Relaxed crystal structures

Zr2CBi2 (R-3m), relaxed in r2SCAN+rVV10:
{"group": "R-3m", "cell": {"a": 3.404, "c": 33.847}, "sites": [["Zr", "6c", 0, 0, 0.3699], ["C", "3a", 0, 0, 0], ["Bi", "6c", 0, 0, 0.2226]]}

LuCoC2 (Amm2), relaxed in r2SCAN+rVV10:
{"group": "Amm2", "cell": {"a": 3.413, "b": 4.436, "c": 5.9}, "sites": [["Lu", "2a", 0, 0, 0], ["Co", "2b", 0.5, 0, 0.3837], ["C", "4e", 0.5, 0.1552, 0.693]]}

Sm2Mo2C3 (C2/m), relaxed in r2SCAN+rVV10:
{"group": "C2/m", "cell": {"a": 11.307, "b": 3.445, "c": 5.792, "beta": 106.25}, "sites": [["Sm", "4i", 0.3895, 0, 0.6757], ["Mo", "4i", 0.1526, 0, 0.8829], ["C", "2a", 0, 0, 0], ["C", "4i", 0.2758, 0, 0.2336]]}

YB2C2 (P4/mbm), relaxed in r2SCAN+rVV10:
{"group": "P4/mbm", "cell": {"a": 5.333, "c": 3.561}, "sites": [["Y", "2a", 0, 0, 0], ["B", "4h", 0.1364, 0.6364, 0.5], ["C", "4h", 0.3379, 0.8379, 0.5]]}

Tb2FeC4 (Ibam), relaxed in r2SCAN+rVV10:
{"group": "Ibam", "cell": {"a": 7.449, "b": 9.644, "c": 5.018}, "sites": [["Tb", "8j", 0.1585, 0.3555, 0], ["Fe", "4a", 0, 0, 0.25], ["C", "8j", 0.165, 0.0779, 0], ["C", "8j", 0.1633, 0.628, 0]]}

La2C2Cl (C2/c), relaxed in r2SCAN+rVV10:
{"group": "C2/c", "cell": {"a": 14.818, "b": 4.204, "c": 6.777, "beta": 101.47}, "sites": [["La", "8f", 0.1473, 0.1985, 0.1522], ["C", "8f", 0.2222, 0.3629, 0.5273], ["Cl", "4e", 0, 0.706, 0.25]]}

PrCr2Si2C (P4/mmm), relaxed in r2SCAN+rVV10:
{"group": "P4/mmm", "cell": {"a": 3.989, "c": 5.502}, "sites": [["Pr", "1a", 0, 0, 0], ["Cr", "2e", 0, 0.5, 0.5], ["Si", "2h", 0.5, 0.5, 0.226], ["C", "1b", 0, 0, 0.5]]}

Hf2PbC (P63/mmc), relaxed in r2SCAN+rVV10:
{"group": "P6_3/mmc", "cell": {"a": 3.356, "c": 14.56}, "sites": [["Hf", "4f", "1/3", "2/3", 0.5821], ["Pb", "2c", "1/3", "2/3", 0.25], ["C", "2a", 0, 0, 0]]}
